Relaxed point defects in ZrVCu4 (F-43m)

Each is one defect in a periodic cell, named by the atoms that it adds and removes. Nearby atoms may have rearranged, and its site needn't be the most stable one. Unless it was free, the lattice is the bulk crystal's, which may come from another functional.

One interstitial H atom (Cu32HV8Zr8, net moment 34.2 μB), relaxed in r2SCAN with the lattice free:
49
Lattice="0.0053 -6.9512 -6.9582 -6.9465 -6.9465 0.0007 -6.9512 0.0053 -6.9582" pbc="T T T"
Zr -13.883 -13.881 -13.899
V -12.141 -12.142 -12.163
V -8.669 -8.674 -12.166
Cu -11.238 -9.596 -11.358
Cu -9.531 -11.289 -11.29
Cu -6.068 -7.802 -11.292
Cu -7.795 -6.07 -11.291
Zr -6.927 -10.41 -10.426
H -11.863 -8.39 -10.36
Zr -10.391 -6.917 -10.421
Zr -3.462 -6.945 -10.427
Zr -6.955 -3.481 -10.421
Cu -11.269 -11.281 -9.562
Cu -9.53 -9.562 -9.56
Cu -7.798 -7.803 -9.563
Cu -6.069 -6.077 -9.562
V -8.669 -12.152 -8.69
V -5.195 -8.678 -8.692
V -8.669 -5.196 -8.689
V -12.148 -8.674 -8.603
Cu -6.067 -11.278 -7.813
Cu -7.796 -9.55 -7.813
Cu -9.548 -7.806 -7.815
Cu -2.591 -7.804 -7.817
Cu -11.28 -6.074 -7.815
Cu -4.321 -6.074 -7.817
Cu -6.066 -4.322 -7.815
Cu -7.795 -2.592 -7.815
Zr -6.934 -6.937 -6.956
Zr -10.411 -3.461 -6.956
Zr -10.404 -10.415 -6.941
Cu -7.797 -11.279 -6.085
Cu -6.072 -9.554 -6.094
Cu -11.272 -7.798 -6.076
Cu -4.321 -7.804 -6.107
Cu -9.546 -6.073 -6.091
Cu -2.596 -6.079 -6.082
Cu -7.8 -4.327 -6.092
Cu -6.075 -2.601 -6.075
V -8.664 -8.672 -5.205
V -5.197 -5.201 -5.208
Cu -6.119 -7.77 -4.4
Cu -7.811 -6.063 -4.332
Cu -2.593 -4.326 -4.333
Cu -4.324 -2.6 -4.334
Cu -7.803 -7.8 -2.604
Cu -6.085 -6.061 -2.602
Cu -4.325 -4.329 -2.605
Cu -2.6 -2.601 -2.604
